Relaxed structures from a DFT study of these cases:
- benzoic acid adsorbed on bare TiN(100)
- the reaction PhCOOH → C7H5O2* + H* (by O-H scission, with the H going to the surface's N; PhCOOH = benzoic acid) on bare TiN(100)

They can include metastable forms and reference structures, such as a clean host or a free molecule. Learned potentials proposed many of the starting structures, and made any amorphous part.

A slab (C7H6N52O2Ti52), relaxed in r2SCAN+rVV10 with the first 52 atoms held:
119
Lattice="10.77 0 0 0 10.77 0 0 0 27.5" pbc="T T F"
N 0 0 6
Ti 2.071 0.414 6
N 4.142 0.828 6
Ti 6.214 1.243 6
N 8.285 1.657 6
Ti 10.356 2.071 6
N 1.657 2.485 6
Ti 3.728 2.9 6
N 5.799 3.314 6
Ti 7.87 3.728 6
N 9.942 4.142 6
Ti 1.243 4.557 6
N 3.314 4.971 6
Ti 5.385 5.385 6
N 7.456 5.799 6
Ti 9.527 6.214 6
N 0.828 6.628 6
Ti 2.9 7.042 6
N 4.971 7.456 6
Ti 7.042 7.87 6
N 9.113 8.285 6
Ti 0.414 8.699 6
N 2.485 9.113 6
Ti 4.557 9.527 6
N 6.628 9.942 6
Ti 8.699 10.356 6
Ti 0 0 8.112
N 2.071 0.414 8.112
Ti 4.142 0.828 8.112
N 6.214 1.243 8.112
Ti 8.285 1.657 8.112
N 10.356 2.071 8.112
Ti 1.657 2.485 8.112
N 3.728 2.9 8.112
Ti 5.799 3.314 8.112
N 7.87 3.728 8.112
Ti 9.942 4.142 8.112
N 1.243 4.557 8.112
Ti 3.314 4.971 8.112
N 5.385 5.385 8.112
Ti 7.456 5.799 8.112
N 9.527 6.214 8.112
Ti 0.828 6.628 8.112
N 2.9 7.042 8.112
Ti 4.971 7.456 8.112
N 7.042 7.87 8.112
Ti 9.113 8.285 8.112
N 0.414 8.699 8.112
Ti 2.485 9.113 8.112
N 4.557 9.527 8.112
Ti 6.628 9.942 8.112
N 8.699 10.356 8.112
Ti 2.056 0.412 10.23
N 4.141 0.827 10.245
Ti 6.227 1.234 10.225
Ti 10.351 2.047 10.232
N 1.656 2.482 10.243
Ti 3.733 2.896 10.228
N 5.802 3.312 10.242
Ti 7.872 3.722 10.227
N 9.942 4.139 10.242
Ti 1.244 4.55 10.222
N 3.315 4.97 10.239
Ti 5.388 5.385 10.227
N 7.457 5.802 10.242
Ti 9.525 6.226 10.231
N 0.826 6.631 10.24
Ti 2.899 7.042 10.225
N 4.973 7.458 10.241
Ti 7.051 7.886 10.239
N 9.111 8.287 10.246
Ti 0.397 8.716 10.236
N 2.482 9.113 10.243
Ti 4.562 9.531 10.227
Ti 8.708 10.357 10.237
N 0 0 10.27
N 8.287 1.656 10.25
N 6.631 9.941 10.251
Ti 4.149 0.838 12.247
Ti 1.657 2.487 12.239
Ti 5.798 3.306 12.243
Ti 9.942 4.143 12.232
Ti 3.32 4.968 12.235
Ti 7.457 5.798 12.237
Ti 0.834 6.616 12.225
Ti 4.976 7.454 12.236
Ti 2.493 9.112 12.235
N 6.212 1.242 12.317
Ti 8.268 1.672 12.292
Ti 9.094 8.283 12.298
Ti 6.598 9.948 12.297
N 8.691 10.357 12.268
Ti 0.027 0.013 12.402
N 2.08 0.416 12.389
N 10.36 2.089 12.37
N 3.729 2.903 12.387
N 7.872 3.738 12.38
N 1.246 4.557 12.388
N 5.385 5.384 12.392
N 9.532 6.21 12.394
N 2.901 7.037 12.388
N 7.035 7.863 12.388
N 0.432 8.68 12.358
N 4.549 9.522 12.379
O 10.472 10.639 14.458
H 10.256 8.396 14.636
O 9.326 8.671 14.602
C 9.375 10.071 14.783
C 8.124 1.378 14.985
H 9.064 1.919 14.985
C 8.165 10.711 15.016
H 6.902 8.936 15.086
C 6.909 10.019 15.058
C 6.923 2.047 15.191
C 5.729 10.726 15.238
C 5.714 1.357 15.329
H 6.936 3.132 15.253
H 4.798 10.175 15.324
H 4.789 1.889 15.516

A slab (C7H6N52O2Ti52), relaxed in r2SCAN+rVV10 with the first 52 atoms held:
119
Lattice="10.77 0 0 0 10.77 0 0 0 27.5" pbc="T T F"
N 0 0 6
Ti 2.071 0.414 6
N 4.142 0.828 6
Ti 6.214 1.243 6
N 8.285 1.657 6
Ti 10.356 2.071 6
N 1.657 2.485 6
Ti 3.728 2.9 6
N 5.799 3.314 6
Ti 7.87 3.728 6
N 9.942 4.142 6
Ti 1.243 4.557 6
N 3.314 4.971 6
Ti 5.385 5.385 6
N 7.456 5.799 6
Ti 9.527 6.214 6
N 0.828 6.628 6
Ti 2.9 7.042 6
N 4.971 7.456 6
Ti 7.042 7.87 6
N 9.113 8.285 6
Ti 0.414 8.699 6
N 2.485 9.113 6
Ti 4.557 9.527 6
N 6.628 9.942 6
Ti 8.699 10.356 6
Ti 0 0 8.112
N 2.071 0.414 8.112
Ti 4.142 0.828 8.112
N 6.214 1.243 8.112
Ti 8.285 1.657 8.112
N 10.356 2.071 8.112
Ti 1.657 2.485 8.112
N 3.728 2.9 8.112
Ti 5.799 3.314 8.112
N 7.87 3.728 8.112
Ti 9.942 4.142 8.112
N 1.243 4.557 8.112
Ti 3.314 4.971 8.112
N 5.385 5.385 8.112
Ti 7.456 5.799 8.112
N 9.527 6.214 8.112
Ti 0.828 6.628 8.112
N 2.9 7.042 8.112
Ti 4.971 7.456 8.112
N 7.042 7.87 8.112
Ti 9.113 8.285 8.112
N 0.414 8.699 8.112
Ti 2.485 9.113 8.112
N 4.557 9.527 8.112
Ti 6.628 9.942 8.112
N 8.699 10.356 8.112
N 10.767 0.002 10.242
Ti 2.066 0.414 10.225
N 4.145 0.831 10.244
Ti 6.223 1.265 10.236
N 8.284 1.66 10.246
Ti 10.339 2.082 10.239
N 1.657 2.486 10.243
Ti 3.744 2.903 10.229
Ti 7.862 3.727 10.236
Ti 1.238 4.555 10.228
N 3.315 4.97 10.243
Ti 5.397 5.368 10.232
Ti 9.523 6.198 10.226
N 0.827 6.626 10.244
Ti 2.9 7.041 10.226
N 4.973 7.452 10.24
Ti 7.044 7.861 10.225
N 9.112 8.284 10.242
Ti 0.413 8.695 10.228
N 2.484 9.113 10.239
Ti 4.556 9.53 10.225
N 6.629 9.945 10.24
Ti 8.698 10.366 10.233
N 5.8 3.315 10.27
N 9.94 4.14 10.251
N 7.456 5.796 10.25
Ti 4.138 0.825 12.237
Ti 1.653 2.482 12.235
Ti 3.31 4.974 12.238
Ti 0.818 6.633 12.249
Ti 4.968 7.454 12.232
Ti 9.118 8.28 12.241
Ti 2.484 9.111 12.235
Ti 6.628 9.926 12.224
Ti 10.768 10.768 12.239
Ti 8.3 1.662 12.297
N 7.877 3.732 12.268
Ti 9.967 4.157 12.296
Ti 7.47 5.82 12.29
N 9.531 6.213 12.319
N 2.07 0.411 12.389
N 6.203 1.22 12.359
N 10.364 2.066 12.389
N 3.719 2.897 12.387
Ti 5.768 3.319 12.4
N 1.251 4.557 12.378
N 5.375 5.4 12.369
N 2.899 7.045 12.392
N 7.037 7.876 12.38
N 0.415 8.701 12.388
N 4.554 9.525 12.389
N 8.697 10.35 12.395
O 6.121 3.316 14.457
H 7.162 1.325 14.612
O 7.923 1.927 14.603
C 7.35 3.204 14.784
C 8.229 4.254 15.022
C 7.725 5.599 14.993
H 6.65 5.746 14.987
H 10.067 3.085 15.098
C 9.652 4.085 15.071
C 10.478 5.184 15.248
C 8.584 6.672 15.198
H 0.778 5.023 15.337
C 9.964 6.488 15.336
H 8.164 7.672 15.258
H 10.62 7.329 15.523

A slab (C7H6N52O2Ti52), relaxed in r2SCAN+rVV10 with the first 52 atoms held:
119
Lattice="10.77 0 0 0 10.77 0 0 0 27.5" pbc="T T F"
N 0 0 6
Ti 2.071 0.414 6
N 4.142 0.828 6
Ti 6.214 1.243 6
N 8.285 1.657 6
Ti 10.356 2.071 6
N 1.657 2.485 6
Ti 3.728 2.9 6
N 5.799 3.314 6
Ti 7.87 3.728 6
N 9.942 4.142 6
Ti 1.243 4.557 6
N 3.314 4.971 6
Ti 5.385 5.385 6
N 7.456 5.799 6
Ti 9.527 6.214 6
N 0.828 6.628 6
Ti 2.9 7.042 6
N 4.971 7.456 6
Ti 7.042 7.87 6
N 9.113 8.285 6
Ti 0.414 8.699 6
N 2.485 9.113 6
Ti 4.557 9.527 6
N 6.628 9.942 6
Ti 8.699 10.356 6
Ti 0 0 8.112
N 2.071 0.414 8.112
Ti 4.142 0.828 8.112
N 6.214 1.243 8.112
Ti 8.285 1.657 8.112
N 10.356 2.071 8.112
Ti 1.657 2.485 8.112
N 3.728 2.9 8.112
Ti 5.799 3.314 8.112
N 7.87 3.728 8.112
Ti 9.942 4.142 8.112
N 1.243 4.557 8.112
Ti 3.314 4.971 8.112
N 5.385 5.385 8.112
Ti 7.456 5.799 8.112
N 9.527 6.214 8.112
Ti 0.828 6.628 8.112
N 2.9 7.042 8.112
Ti 4.971 7.456 8.112
N 7.042 7.87 8.112
Ti 9.113 8.285 8.112
N 0.414 8.699 8.112
Ti 2.485 9.113 8.112
N 4.557 9.527 8.112
Ti 6.628 9.942 8.112
N 8.699 10.356 8.112
Ti 2.075 0.404 10.218
N 4.144 0.83 10.238
Ti 6.217 1.217 10.243
Ti 10.362 2.042 10.241
N 1.66 2.483 10.239
Ti 3.736 2.891 10.228
N 5.804 3.31 10.243
Ti 7.874 3.721 10.23
N 9.943 4.136 10.243
Ti 1.243 4.556 10.224
N 3.314 4.971 10.239
Ti 5.384 5.393 10.232
N 7.453 5.804 10.245
Ti 9.524 6.218 10.23
N 0.828 6.633 10.244
Ti 2.904 7.052 10.228
N 4.971 7.457 10.249
Ti 7.027 7.894 10.245
N 9.11 8.288 10.245
Ti 0.412 8.723 10.223
N 2.486 9.114 10.234
Ti 4.566 9.534 10.199
Ti 8.701 10.356 10.247
N 8.289 1.652 10.253
N 6.63 9.943 10.265
N 0.001 10.769 10.284
Ti 1.657 2.494 12.23
Ti 5.803 3.316 12.235
Ti 9.943 4.146 12.237
Ti 3.315 4.97 12.233
Ti 7.452 5.8 12.239
Ti 0.833 6.631 12.237
Ti 9.096 8.294 12.234
N 4.551 9.526 12.225
N 2.077 0.434 12.266
Ti 4.14 0.835 12.299
Ti 8.301 1.639 12.252
Ti 4.955 7.46 12.291
N 0.414 8.677 12.307
Ti 2.531 9.106 12.297
N 6.231 1.264 12.361
N 10.367 2.072 12.403
N 3.732 2.903 12.392
N 7.875 3.729 12.39
N 1.244 4.558 12.386
N 5.384 5.384 12.399
N 9.527 6.214 12.396
N 2.888 7.028 12.356
N 7.047 7.863 12.391
Ti 6.576 9.935 12.405
N 8.701 10.349 12.401
Ti 0.065 10.757 12.45
O 0.573 10.445 14.49
C 3.515 0.152 14.733
C 2.841 9.616 14.709
C 5.763 9.873 14.703
C 4.882 0.248 14.797
C 1.437 9.525 14.759
H 2.903 1.029 14.912
H 5.319 1.226 14.973
C 3.728 8.478 14.963
C 5.091 8.609 14.955
H 10.748 8.398 15.062
H 6.75 9.994 15.15
H 3.279 7.523 15.203
H 5.695 7.744 15.22
O 0.933 8.321 15.183

A slab (C7H6N52O2Ti52), relaxed in r2SCAN+rVV10 with the first 52 atoms held:
119
Lattice="10.77 0 0 0 10.77 0 0 0 27.5" pbc="T T F"
N 0 0 6
Ti 2.071 0.414 6
N 4.142 0.828 6
Ti 6.214 1.243 6
N 8.285 1.657 6
Ti 10.356 2.071 6
N 1.657 2.485 6
Ti 3.728 2.9 6
N 5.799 3.314 6
Ti 7.87 3.728 6
N 9.942 4.142 6
Ti 1.243 4.557 6
N 3.314 4.971 6
Ti 5.385 5.385 6
N 7.456 5.799 6
Ti 9.527 6.214 6
N 0.828 6.628 6
Ti 2.9 7.042 6
N 4.971 7.456 6
Ti 7.042 7.87 6
N 9.113 8.285 6
Ti 0.414 8.699 6
N 2.485 9.113 6
Ti 4.557 9.527 6
N 6.628 9.942 6
Ti 8.699 10.356 6
Ti 0 0 8.112
N 2.071 0.414 8.112
Ti 4.142 0.828 8.112
N 6.214 1.243 8.112
Ti 8.285 1.657 8.112
N 10.356 2.071 8.112
Ti 1.657 2.485 8.112
N 3.728 2.9 8.112
Ti 5.799 3.314 8.112
N 7.87 3.728 8.112
Ti 9.942 4.142 8.112
N 1.243 4.557 8.112
Ti 3.314 4.971 8.112
N 5.385 5.385 8.112
Ti 7.456 5.799 8.112
N 9.527 6.214 8.112
Ti 0.828 6.628 8.112
N 2.9 7.042 8.112
Ti 4.971 7.456 8.112
N 7.042 7.87 8.112
Ti 9.113 8.285 8.112
N 0.414 8.699 8.112
Ti 2.485 9.113 8.112
N 4.557 9.527 8.112
Ti 6.628 9.942 8.112
N 8.699 10.356 8.112
Ti 2.054 0.39 10.235
N 4.138 0.825 10.236
Ti 6.216 1.245 10.213
N 8.285 1.657 10.237
Ti 10.358 2.056 10.223
N 1.657 2.487 10.24
Ti 3.729 2.896 10.213
N 5.799 3.314 10.234
Ti 7.869 3.732 10.216
N 9.942 4.14 10.234
Ti 1.238 4.574 10.237
N 3.312 4.974 10.236
Ti 5.384 5.383 10.215
N 7.457 5.799 10.235
Ti 9.535 6.228 10.224
N 0.825 6.638 10.243
Ti 2.88 7.056 10.234
N 4.974 7.454 10.238
Ti 7.062 7.872 10.237
N 9.123 8.289 10.242
Ti 0.414 8.704 10.196
Ti 4.54 9.521 10.229
N 6.631 9.941 10.237
Ti 8.729 10.35 10.229
N 2.478 9.109 10.25
N 0.002 10.765 10.282
Ti 4.152 0.85 12.223
Ti 8.256 1.661 12.229
Ti 1.675 2.511 12.232
Ti 5.798 3.317 12.229
Ti 9.929 4.123 12.228
Ti 3.331 4.97 12.226
Ti 7.458 5.778 12.23
Ti 5 7.441 12.231
Ti 6.604 9.951 12.224
N 2.089 0.436 12.341
N 9.518 6.202 12.334
Ti 0.823 6.528 12.263
Ti 9.018 8.249 12.26
Ti 2.608 9.106 12.299
N 8.673 10.36 12.344
Ti 10.734 0.132 12.389
N 6.213 1.25 12.386
N 10.348 2.084 12.413
N 3.735 2.901 12.387
N 7.862 3.727 12.386
N 1.249 4.546 12.402
N 5.386 5.378 12.388
N 2.914 7.024 12.364
N 7.033 7.864 12.401
N 4.571 9.533 12.412
N 0.432 8.679 12.612
C 0.517 9.047 14.054
O 0.07 10.276 14.299
O 1.999 9.014 14.389
C 10.603 7.929 14.815
H 2.119 9.857 14.847
H 1.552 6.639 14.895
H 8.768 9.023 14.947
C 0.476 6.708 15.038
C 9.236 8.05 15.07
C 10.512 5.605 15.469
C 8.508 6.939 15.498
H 0.244 4.659 15.639
C 9.14 5.714 15.683
H 7.444 7.037 15.687
H 8.57 4.851 16.006

A slab (C7H6N52O2Ti52), relaxed in r2SCAN+rVV10 with the first 52 atoms held:
119
Lattice="10.77 0 0 0 10.77 0 0 0 27.5" pbc="T T F"
N 0 0 6
Ti 2.071 0.414 6
N 4.142 0.828 6
Ti 6.214 1.243 6
N 8.285 1.657 6
Ti 10.356 2.071 6
N 1.657 2.485 6
Ti 3.728 2.9 6
N 5.799 3.314 6
Ti 7.87 3.728 6
N 9.942 4.142 6
Ti 1.243 4.557 6
N 3.314 4.971 6
Ti 5.385 5.385 6
N 7.456 5.799 6
Ti 9.527 6.214 6
N 0.828 6.628 6
Ti 2.9 7.042 6
N 4.971 7.456 6
Ti 7.042 7.87 6
N 9.113 8.285 6
Ti 0.414 8.699 6
N 2.485 9.113 6
Ti 4.557 9.527 6
N 6.628 9.942 6
Ti 8.699 10.356 6
Ti 0 0 8.112
N 2.071 0.414 8.112
Ti 4.142 0.828 8.112
N 6.214 1.243 8.112
Ti 8.285 1.657 8.112
N 10.356 2.071 8.112
Ti 1.657 2.485 8.112
N 3.728 2.9 8.112
Ti 5.799 3.314 8.112
N 7.87 3.728 8.112
Ti 9.942 4.142 8.112
N 1.243 4.557 8.112
Ti 3.314 4.971 8.112
N 5.385 5.385 8.112
Ti 7.456 5.799 8.112
N 9.527 6.214 8.112
Ti 0.828 6.628 8.112
N 2.9 7.042 8.112
Ti 4.971 7.456 8.112
N 7.042 7.87 8.112
Ti 9.113 8.285 8.112
N 0.414 8.699 8.112
Ti 2.485 9.113 8.112
N 4.557 9.527 8.112
Ti 6.628 9.942 8.112
N 8.699 10.356 8.112
Ti 2.056 0.412 10.231
N 4.141 0.827 10.245
Ti 6.226 1.234 10.225
Ti 10.351 2.048 10.232
N 1.656 2.482 10.243
Ti 3.733 2.896 10.228
N 5.802 3.312 10.242
Ti 7.872 3.722 10.226
N 9.942 4.139 10.242
Ti 1.244 4.55 10.222
N 3.315 4.969 10.239
Ti 5.387 5.385 10.227
N 7.457 5.802 10.242
Ti 9.525 6.226 10.231
N 0.826 6.63 10.24
Ti 2.898 7.042 10.225
N 4.973 7.458 10.241
Ti 7.051 7.886 10.239
N 9.111 8.288 10.246
Ti 0.398 8.716 10.236
N 2.482 9.113 10.243
Ti 4.561 9.531 10.227
Ti 8.707 10.357 10.237
N 0 0 10.27
N 8.287 1.656 10.25
N 6.631 9.941 10.251
Ti 4.148 0.838 12.247
Ti 1.657 2.488 12.24
Ti 5.798 3.307 12.242
Ti 9.942 4.143 12.232
Ti 3.32 4.967 12.235
Ti 7.457 5.797 12.237
Ti 0.834 6.615 12.226
Ti 4.976 7.454 12.236
Ti 2.493 9.112 12.235
N 6.212 1.242 12.318
Ti 8.268 1.671 12.29
Ti 9.093 8.284 12.297
Ti 6.598 9.948 12.295
N 8.691 10.357 12.269
Ti 0.027 0.014 12.397
N 2.079 0.416 12.389
N 10.359 2.089 12.37
N 3.729 2.903 12.387
N 7.871 3.738 12.379
N 1.246 4.556 12.388
N 5.385 5.384 12.392
N 9.532 6.21 12.393
N 2.901 7.037 12.388
N 7.035 7.863 12.389
N 0.432 8.68 12.36
N 4.549 9.522 12.38
O 10.474 10.644 14.462
H 10.269 8.406 14.618
O 9.336 8.674 14.609
C 9.38 10.073 14.785
C 8.122 1.376 14.992
H 9.061 1.92 14.99
C 8.167 10.71 15.022
H 6.912 8.93 15.096
C 6.915 10.013 15.07
C 6.92 2.042 15.196
C 5.732 10.717 15.245
C 5.713 1.348 15.334
H 6.929 3.127 15.258
H 4.803 10.163 15.332
H 4.786 1.878 15.517

A slab (C7H6N52O2Ti52), relaxed in r2SCAN+rVV10 with the first 52 atoms held:
119
Lattice="10.77 0 0 0 10.77 0 0 0 27.5" pbc="T T F"
N 0 0 6
Ti 2.071 0.414 6
N 4.142 0.828 6
Ti 6.214 1.243 6
N 8.285 1.657 6
Ti 10.356 2.071 6
N 1.657 2.485 6
Ti 3.728 2.9 6
N 5.799 3.314 6
Ti 7.87 3.728 6
N 9.942 4.142 6
Ti 1.243 4.557 6
N 3.314 4.971 6
Ti 5.385 5.385 6
N 7.456 5.799 6
Ti 9.527 6.214 6
N 0.828 6.628 6
Ti 2.9 7.042 6
N 4.971 7.456 6
Ti 7.042 7.87 6
N 9.113 8.285 6
Ti 0.414 8.699 6
N 2.485 9.113 6
Ti 4.557 9.527 6
N 6.628 9.942 6
Ti 8.699 10.356 6
Ti 0 0 8.112
N 2.071 0.414 8.112
Ti 4.142 0.828 8.112
N 6.214 1.243 8.112
Ti 8.285 1.657 8.112
N 10.356 2.071 8.112
Ti 1.657 2.485 8.112
N 3.728 2.9 8.112
Ti 5.799 3.314 8.112
N 7.87 3.728 8.112
Ti 9.942 4.142 8.112
N 1.243 4.557 8.112
Ti 3.314 4.971 8.112
N 5.385 5.385 8.112
Ti 7.456 5.799 8.112
N 9.527 6.214 8.112
Ti 0.828 6.628 8.112
N 2.9 7.042 8.112
Ti 4.971 7.456 8.112
N 7.042 7.87 8.112
Ti 9.113 8.285 8.112
N 0.414 8.699 8.112
Ti 2.485 9.113 8.112
N 4.557 9.527 8.112
Ti 6.628 9.942 8.112
N 8.699 10.356 8.112
Ti 2.042 0.408 10.24
N 4.136 0.827 10.243
Ti 6.218 1.247 10.23
N 8.288 1.661 10.245
Ti 10.356 2.068 10.247
Ti 3.722 2.896 10.229
N 5.804 3.317 10.245
Ti 7.893 3.743 10.245
Ti 1.219 4.554 10.243
N 3.31 4.966 10.242
Ti 5.392 5.386 10.231
N 7.457 5.799 10.249
Ti 9.534 6.206 10.199
N 0.83 6.626 10.238
Ti 2.891 7.035 10.228
N 4.971 7.456 10.239
Ti 7.052 7.867 10.228
N 9.114 8.284 10.236
Ti 0.404 8.696 10.218
N 2.483 9.11 10.238
Ti 4.556 9.528 10.224
N 6.633 9.943 10.244
Ti 8.724 10.358 10.223
N 10.769 -0.001 10.283
N 1.652 2.481 10.252
N 9.943 4.14 10.266
Ti 4.145 0.828 12.237
Ti 8.294 1.675 12.234
Ti 5.801 3.319 12.239
Ti 3.315 4.967 12.235
N 9.526 6.22 12.228
Ti 4.971 7.455 12.233
Ti 2.495 9.114 12.229
Ti 6.63 9.939 12.237
Ti 1.64 2.47 12.251
Ti 7.459 5.814 12.287
Ti 0.835 6.631 12.299
Ti 9.106 8.237 12.302
N 0.435 8.693 12.266
N 8.676 10.358 12.308
N 2.072 0.403 12.403
N 6.214 1.243 12.396
N 10.35 2.069 12.401
N 3.73 2.896 12.39
N 7.863 3.724 12.392
Ti 9.936 4.194 12.394
N 1.265 4.54 12.361
N 5.384 5.386 12.399
N 2.903 7.039 12.392
N 7.027 7.883 12.357
N 4.558 9.527 12.386
Ti 10.759 10.708 12.451
O 10.452 10.207 14.486
C 9.878 5.023 14.721
C 0.159 7.266 14.735
C 9.624 7.94 14.714
C 0.254 5.898 14.803
C 9.532 9.344 14.759
H 1.038 7.877 14.906
H 1.232 5.459 14.971
C 8.616 5.692 14.966
C 8.485 7.056 14.966
H 8.402 0.032 15.055
H 9.998 4.026 15.144
H 7.748 5.088 15.224
H 7.529 7.506 15.2
O 8.33 9.848 15.186

A slab (C7H6N52O2Ti52, net moment 0.9 μB), relaxed in r2SCAN+rVV10 with the first 52 atoms held:
119
Lattice="10.77 0 0 0 10.77 0 0 0 27.5" pbc="T T F"
N 0 0 6
Ti 2.071 0.414 6
N 4.142 0.828 6
Ti 6.214 1.243 6
N 8.285 1.657 6
Ti 10.356 2.071 6
N 1.657 2.485 6
Ti 3.728 2.9 6
N 5.799 3.314 6
Ti 7.87 3.728 6
N 9.942 4.142 6
Ti 1.243 4.557 6
N 3.314 4.971 6
Ti 5.385 5.385 6
N 7.456 5.799 6
Ti 9.527 6.214 6
N 0.828 6.628 6
Ti 2.9 7.042 6
N 4.971 7.456 6
Ti 7.042 7.87 6
N 9.113 8.285 6
Ti 0.414 8.699 6
N 2.485 9.113 6
Ti 4.557 9.527 6
N 6.628 9.942 6
Ti 8.699 10.356 6
Ti 0 0 8.112
N 2.071 0.414 8.112
Ti 4.142 0.828 8.112
N 6.214 1.243 8.112
Ti 8.285 1.657 8.112
N 10.356 2.071 8.112
Ti 1.657 2.485 8.112
N 3.728 2.9 8.112
Ti 5.799 3.314 8.112
N 7.87 3.728 8.112
Ti 9.942 4.142 8.112
N 1.243 4.557 8.112
Ti 3.314 4.971 8.112
N 5.385 5.385 8.112
Ti 7.456 5.799 8.112
N 9.527 6.214 8.112
Ti 0.828 6.628 8.112
N 2.9 7.042 8.112
Ti 4.971 7.456 8.112
N 7.042 7.87 8.112
Ti 9.113 8.285 8.112
N 0.414 8.699 8.112
Ti 2.485 9.113 8.112
N 4.557 9.527 8.112
Ti 6.628 9.942 8.112
N 8.699 10.356 8.112
N 10.767 0.003 10.243
Ti 2.066 0.415 10.225
N 4.144 0.831 10.244
Ti 6.223 1.265 10.236
N 8.284 1.659 10.245
Ti 10.34 2.081 10.241
N 1.657 2.486 10.243
Ti 3.744 2.904 10.229
Ti 7.861 3.726 10.235
N 9.939 4.141 10.248
Ti 1.239 4.555 10.229
N 3.315 4.97 10.243
Ti 5.397 5.369 10.234
N 7.456 5.796 10.246
Ti 9.523 6.201 10.225
N 0.828 6.626 10.242
Ti 2.901 7.041 10.226
N 4.973 7.452 10.24
Ti 7.044 7.861 10.226
N 9.112 8.284 10.241
Ti 0.413 8.696 10.228
N 2.484 9.113 10.239
Ti 4.556 9.53 10.224
N 6.628 9.945 10.24
Ti 8.697 10.366 10.233
N 5.799 3.315 10.267
Ti 4.139 0.825 12.237
Ti 1.655 2.483 12.235
Ti 3.31 4.974 12.238
Ti 0.822 6.631 12.242
Ti 4.968 7.454 12.232
Ti 9.116 8.282 12.239
Ti 2.484 9.111 12.235
Ti 6.628 9.927 12.225
Ti 10.768 10.768 12.24
Ti 8.3 1.663 12.292
N 7.878 3.733 12.277
Ti 9.962 4.158 12.284
Ti 7.469 5.817 12.28
N 9.531 6.216 12.328
N 2.071 0.412 12.39
N 6.205 1.219 12.361
N 10.365 2.067 12.39
N 3.721 2.897 12.386
Ti 5.771 3.321 12.387
N 1.25 4.558 12.383
N 5.375 5.399 12.37
N 2.899 7.045 12.391
N 7.038 7.876 12.383
N 0.415 8.7 12.392
N 4.554 9.526 12.389
N 8.698 10.351 12.396
O 6.084 3.302 14.475
H 7.14 1.327 14.58
O 7.9 1.93 14.62
C 7.313 3.197 14.791
C 8.191 4.261 15.049
H 6.595 5.724 15.024
H 10.025 3.097 15.125
C 9.606 4.096 15.126
C 7.671 5.591 15.062
C 10.426 5.199 15.319
C 8.518 6.671 15.272
H 8.091 7.667 15.336
H 0.726 5.047 15.413
C 9.898 6.493 15.414
H 10.547 7.341 15.595

A slab (C7H6N52O2Ti52, net moment 0.9 μB), relaxed in r2SCAN+rVV10 with the first 52 atoms held:
119
Lattice="10.77 0 0 0 10.77 0 0 0 27.5" pbc="T T F"
N 0 0 6
Ti 2.071 0.414 6
N 4.142 0.828 6
Ti 6.214 1.243 6
N 8.285 1.657 6
Ti 10.356 2.071 6
N 1.657 2.485 6
Ti 3.728 2.9 6
N 5.799 3.314 6
Ti 7.87 3.728 6
N 9.942 4.142 6
Ti 1.243 4.557 6
N 3.314 4.971 6
Ti 5.385 5.385 6
N 7.456 5.799 6
Ti 9.527 6.214 6
N 0.828 6.628 6
Ti 2.9 7.042 6
N 4.971 7.456 6
Ti 7.042 7.87 6
N 9.113 8.285 6
Ti 0.414 8.699 6
N 2.485 9.113 6
Ti 4.557 9.527 6
N 6.628 9.942 6
Ti 8.699 10.356 6
Ti 0 0 8.112
N 2.071 0.414 8.112
Ti 4.142 0.828 8.112
N 6.214 1.243 8.112
Ti 8.285 1.657 8.112
N 10.356 2.071 8.112
Ti 1.657 2.485 8.112
N 3.728 2.9 8.112
Ti 5.799 3.314 8.112
N 7.87 3.728 8.112
Ti 9.942 4.142 8.112
N 1.243 4.557 8.112
Ti 3.314 4.971 8.112
N 5.385 5.385 8.112
Ti 7.456 5.799 8.112
N 9.527 6.214 8.112
Ti 0.828 6.628 8.112
N 2.9 7.042 8.112
Ti 4.971 7.456 8.112
N 7.042 7.87 8.112
Ti 9.113 8.285 8.112
N 0.414 8.699 8.112
Ti 2.485 9.113 8.112
N 4.557 9.527 8.112
Ti 6.628 9.942 8.112
N 8.699 10.356 8.112
Ti 2.062 0.412 10.234
N 4.14 0.826 10.248
Ti 6.21 1.241 10.229
N 8.286 1.656 10.243
Ti 10.368 2.055 10.234
N 1.657 2.482 10.246
Ti 3.724 2.887 10.225
N 5.799 3.312 10.242
Ti 7.871 3.727 10.226
N 9.944 4.138 10.24
Ti 1.245 4.547 10.226
N 3.313 4.97 10.241
Ti 5.384 5.382 10.228
N 7.455 5.799 10.239
Ti 9.527 6.216 10.224
N 0.829 6.631 10.24
Ti 2.898 7.052 10.233
N 4.968 7.458 10.243
Ti 7.037 7.871 10.225
N 9.115 8.287 10.244
Ti 0.423 8.72 10.236
N 2.485 9.116 10.245
Ti 4.54 9.536 10.24
N 6.628 9.942 10.243
Ti 8.715 10.359 10.229
N 0 0.001 10.267
Ti 8.282 1.66 12.238
Ti 5.793 3.316 12.242
Ti 9.939 4.14 12.232
Ti 3.317 4.968 12.239
Ti 7.455 5.797 12.235
Ti 0.829 6.612 12.225
Ti 4.969 7.454 12.24
Ti 9.109 8.281 12.237
Ti 6.626 9.939 12.235
N 2.079 0.418 12.276
Ti 4.163 0.843 12.284
Ti 1.67 2.503 12.28
N 3.732 2.901 12.328
Ti 2.5 9.118 12.292
Ti 10.743 0.007 12.387
N 6.221 1.244 12.383
N 10.346 2.085 12.369
N 7.87 3.731 12.391
N 1.239 4.562 12.383
N 5.386 5.385 12.391
N 9.525 6.212 12.389
N 2.898 7.037 12.396
N 7.042 7.868 12.39
N 0.405 8.675 12.36
N 4.566 9.523 12.39
N 8.691 10.353 12.385
O 0.286 10.755 14.474
H 1.341 8.78 14.581
O 2.102 9.383 14.619
C 1.515 10.65 14.792
C 2.394 0.944 15.047
H 0.799 2.409 15.022
C 3.809 0.778 15.123
C 1.875 2.274 15.059
H 4.228 10.549 15.122
C 4.63 1.881 15.315
C 2.723 3.354 15.268
H 2.297 4.351 15.332
H 5.7 1.728 15.408
C 4.103 3.175 15.411
H 4.753 4.023 15.592
